Relaxed surfaces of CuZn2TeI3 (Pmm2)

Miller indices refer to the conventional cell with roughly a = 4.2 Å, b = 8.4 Å, c = 5.9 Å. A slab's termination, or an adsorbate's site, needn't be the most stable one. Unless it was free, the lattice is the bulk crystal's, which may come from another functional.

A (010) slab (4 Cu, 12 I, 4 Te and 8 Zn atoms), relaxed in r2SCAN+rVV10:
28
Lattice="5.9982 0 0 0 8.4434 0 0 0 31.0803" pbc="T T F"
I 4.478 2.111 6.865
I 1.442 0.006 8.996
Zn 3.31 2.111 9.049
I 1.442 4.215 8.996
Zn 2.684 6.333 9.785
Cu 0.018 0.025 11.208
Te 4.62 2.111 11.247
Cu 0.018 4.196 11.208
Te 4.676 6.333 11.312
Zn 3.103 2.111 13.281
I 1.474 4.237 13.435
Zn 3.169 6.333 13.388
I 1.474 8.428 13.435
I 4.56 2.111 15.482
I 4.56 6.333 15.599
I 1.474 0.016 17.645
I 1.474 4.206 17.645
Zn 3.169 2.111 17.692
Zn 3.103 6.333 17.8
Te 4.676 2.111 19.768
Te 4.62 6.333 19.833
Cu 0.018 4.247 19.873
Cu 0.018 8.418 19.873
Zn 2.684 2.111 21.295
Zn 3.31 6.333 22.031
I 1.442 4.228 22.084
I 1.442 8.437 22.084
I 4.478 6.333 24.215

A (111) slab (4 Cu, 12 I, 4 Te and 8 Zn atoms), relaxed in r2SCAN+rVV10 with the first 10 atoms held:
28
Lattice="7.335 0 0 2.4299 9.0819 0 0 0 26.3891" pbc="T T F"
Zn 1.308 0.549 11.215
Te 4.984 7.417 11.253
I 6.089 0.4 12.001
I 2.515 2.231 12.825
Zn 1.308 4.558 12.863
I 6.089 4.111 13.526
Cu 4.89 6.461 13.58
Te 2.554 6.105 14.446
Zn 8.643 8.319 14.408
I 6.089 8.17 15.194
I 3.624 6.645 7.146
Te 7.293 8.511 7.61
Cu 2.376 8.713 7.954
Zn 3.879 1.407 8.7
I 1.202 1.685 8.815
I 4.977 3.554 9.644
Zn 3.69 5.911 9.586
Cu 7.167 7.973 10.054
I 8.481 5.514 10.402
I 7.253 1.001 16.142
Zn 6.149 3.67 16.091
I 3.634 3.002 16.78
Cu 2.07 5.632 16.848
Zn 4.769 0.71 17.111
Te 7.432 4.643 18.022
Zn 5.973 6.676 18.174
I 3.493 6.965 18.559
I 7.132 8.746 19.43

A (110) slab (4 Cu, 12 I, 4 Te and 8 Zn atoms), relaxed in r2SCAN+rVV10 with the first 10 atoms held:
28
Lattice="5.9982 0 0 0 9.4014 0 0 0 28.3953" pbc="T T F"
I 1.448 1.96 11.897
Zn 3.085 6.637 11.885
Te 4.609 8.453 12.798
Zn 3.085 0.868 13.711
I 1.448 5.545 13.699
I 4.561 2.805 14.684
Cu 5.98 7.506 14.684
I 1.448 0.064 15.669
Zn 3.085 4.741 15.657
Te 4.609 6.558 16.57
I 4.525 6.648 6.621
I 1.815 3.945 7.741
Cu 0.125 2.277 8.002
Zn 3.488 8.104 8.286
Te 4.469 0.916 9.052
Zn 2.945 2.852 9.831
I 1.47 7.477 9.89
I 4.54 4.712 10.836
Cu 5.95 0.042 10.906
Zn 3.091 8.427 17.534
I 1.589 3.751 17.635
I 4.679 0.864 18.479
Cu 5.557 5.396 18.589
Zn 3.086 5.364 19.243
I 1.524 7.448 19.435
Zn 3.65 2.343 20.403
Te 4.835 4.551 20.854
I 1.656 1.492 21.586

A (010) slab (6 Cu, 18 I, 6 Te and 12 Zn atoms), relaxed in r2SCAN+rVV10 with the first 16 atoms held:
42
Lattice="5.9982 0 0 0 8.4434 0 0 0 39.4805" pbc="T T F"
I 4.561 2.111 15.54
I 4.561 6.333 15.54
I 1.448 0 17.547
I 1.448 4.222 17.547
Zn 3.085 2.111 17.707
Zn 3.085 6.333 17.707
Cu 5.98 0 19.74
Te 4.609 2.111 19.74
Cu 5.98 4.222 19.74
Te 4.609 6.333 19.74
Zn 3.085 2.111 21.773
Zn 3.085 6.333 21.773
I 1.448 0 21.934
I 1.448 4.222 21.934
I 4.561 2.111 23.94
I 4.561 6.333 23.94
I 4.492 2.111 6.87
I 1.451 0.009 8.97
I 1.451 4.212 8.97
Zn 3.318 2.111 9.054
Zn 2.687 6.333 9.756
Cu 0.027 0.026 11.185
Cu 0.027 4.196 11.185
Te 4.631 2.111 11.251
Te 4.688 6.333 11.27
Zn 3.145 2.111 13.312
Zn 3.166 6.333 13.332
I 1.486 4.234 13.406
I 1.486 8.432 13.406
I 1.486 0.012 26.074
Zn 3.166 2.111 26.148
I 1.486 4.21 26.074
Zn 3.145 6.333 26.169
Te 4.688 2.111 28.211
Te 4.631 6.333 28.229
Cu 0.027 4.248 28.296
Cu 0.027 8.418 28.296
Zn 2.687 2.111 29.725
Zn 3.318 6.333 30.426
I 1.451 4.231 30.511
I 1.451 8.434 30.511
I 4.492 6.333 32.61
